Relaxed structures: Nb4Au

In Nb4Au, every Au atom was replaced by Cu, Zn or Ag. Each began in the structure of Nb4Au, and the atoms and the lattice relaxed within its symmetry.

Nb4Cu (Fmmm), relaxed in PBEsol (VASP):
{"group": "Fmmm", "cell": {"a": 3.369, "b": 4.304, "c": 22.571}, "sites": [["Cu", "4a", 0, 0, 0], ["Nb", "8i", 0, 0, 0.1967], ["Nb", "8i", 0, 0, 0.4082]]}

Nb4Zn (Fmmm), relaxed in PBEsol (VASP):
{"group": "Fmmm", "cell": {"a": 3.36, "b": 4.357, "c": 23.009}, "sites": [["Nb", "8i", 0, 0, 0.1985], ["Nb", "8i", 0, 0, 0.4042], ["Zn", "4a", 0, 0, 0]]}

Nb4Ag (Fmmm), relaxed in PBEsol (VASP):
{"group": "Fmmm", "cell": {"a": 3.332, "b": 4.387, "c": 23.625}, "sites": [["Ag", "4a", 0, 0, 0], ["Nb", "8i", 0, 0, 0.1999], ["Nb", "8i", 0, 0, 0.3996]]}

Nb4Zn (Fmmm), held on the lattice of Nb4Au, relaxed in r2SCAN (VASP):
{"group": "Fmmm", "cell": {"a": 3.441, "b": 4.404, "c": 23.436}, "sites": [["Nb", "8i", 0, 0, 0.1985], ["Nb", "8i", 0, 0, 0.4043], ["Zn", "4a", 0, 0, 0]]}

Nb4Zn (Fmmm), held on the lattice of Nb4Au, relaxed in PBEsol (VASP):
{"group": "Fmmm", "cell": {"a": 3.394, "b": 4.375, "c": 23.264}, "sites": [["Nb", "8i", 0, 0, 0.1986], ["Nb", "8i", 0, 0, 0.4039], ["Zn", "4a", 0, 0, 0]]}
